Relaxed crystal structures

CrSiN2 (I-42d), relaxed in r2SCAN+rVV10:
{"group": "I-42d", "cell": {"a": 4.538, "c": 8.048}, "sites": [["Cr", "4a", 0, 0, 0], ["Si", "4b", 0, 0, 0.5], ["N", "8d", 0.3117, 0.25, 0.125]]}

Ca2CrSiN4 (C2), relaxed in r2SCAN+rVV10:
{"group": "C2", "cell": {"a": 8.775, "b": 5.3, "c": 8.875, "beta": 105.8}, "sites": [["Cr", "4c", 0.8122, 0, 0.9363], ["Si", "4c", 0.3134, -0.0082, 0.4403], ["Ca", "4c", 0.0596, -0.0057, 0.683], ["Ca", "4c", 0.5656, -0.0031, 0.1923], ["N", "2a", 0, 0.1732, 0], ["N", "2b", 0, 0.6363, 0.5], ["N", "4c", 0.7478, 0.8385, 0.7415], ["N", "4c", 0.6642, 0.2499, 0.9157], ["N", "4c", 0.1787, 0.2431, 0.4261]]}

BaCrSi2O6 (I4/mmm), relaxed in r2SCAN+rVV10:
{"group": "I4/mmm", "cell": {"a": 7.182, "c": 10.826}, "sites": [["Ba", "4d", 0, 0.5, 0.25], ["Cr", "4e", 0, 0, 0.382], ["Si", "8h", 0.2241, 0.2241, 0], ["O", "8i", 0.2633, 0, 0], ["O", "16m", 0.1941, 0.1941, 0.3732]]}

SrCrSi2O6 (P-1), relaxed in r2SCAN+rVV10:
{"group": "P-1", "cell": {"a": 6.746, "b": 7.067, "c": 7.106, "alpha": 90.16, "beta": 117.78, "gamma": 113.92}, "sites": [["Sr", "2i", 0.0018, 0.2483, 0.3081], ["Cr", "2i", 0.2542, 0.4018, 0.8948], ["Si", "2i", 0.4893, 0.1896, 0.7514], ["Si", "2i", 0.4992, 0.7403, 0.6881], ["O", "2i", 0.2247, 0.154, 0.7279], ["O", "2i", 0.2421, 0.2513, 0.1255], ["O", "2i", 0.2457, 0.5409, 0.6496], ["O", "2i", 0.2599, 0.6541, 0.0269], ["O", "2i", 0.466, 0.9501, 0.7297], ["O", "2i", 0.4927, 0.274, 0.5381]]}

MnCrSi2N4 (P21), relaxed in r2SCAN+rVV10:
{"group": "P2_1", "cell": {"a": 6.512, "b": 5.019, "c": 5.161, "beta": 89.48}, "sites": [["Cr", "2a", 0.6255, 0.998, 0.0568], ["Mn", "2a", 0.8639, 1.0007, 0.5811], ["Si", "2a", 0.1226, 0.0011, 0.0772], ["Si", "2a", 0.3752, 0.0001, 0.5703], ["N", "2a", 0.0915, 0.3443, 0.0431], ["N", "2a", 0.411, 0.3413, 0.5552], ["N", "2a", 0.6576, 0.4083, 0.0995], ["N", "2a", 0.846, 0.4182, 0.5994]]}

CaCrSiO4 (F222), relaxed in r2SCAN+rVV10:
{"group": "F222", "cell": {"a": 5.865, "b": 11.585, "c": 9.649}, "sites": [["Cr", "8g", 0, 0, 0.1427], ["Ca", "8h", 0.25, 0.25, 0.9332], ["Si", "4b", 0, 0, 0.5], ["Si", "4c", 0.25, 0.25, 0.25], ["O", "16k", 0.3294, -0.0672, 0.1075], ["O", "16k", 0.0946, 0.1717, 0.1455]]}

Cr2SiO4 (I41/amd), relaxed in r2SCAN+rVV10:
{"group": "I4_1/amd", "origin": 2, "cell": {"a": 5.439, "c": 10.906}, "sites": [["Si", "4a", 0, 0.75, 0.125], ["Cr", "8d", 0, 0, 0.5], ["O", "16h", 0, 0.4989, 0.2065]]}

MgCrSiO4 (Imma), relaxed in r2SCAN+rVV10:
{"group": "Imma", "cell": {"a": 5.682, "b": 5.585, "c": 8.684}, "sites": [["Cr", "4b", 0, 0, 0.5], ["Mg", "4c", 0.25, 0.25, 0.25], ["Si", "4e", 0, 0.25, 0.879], ["O", "8h", 0, 0.5078, 0.2262], ["O", "8i", 0.2403, 0.25, 0.9913]]}
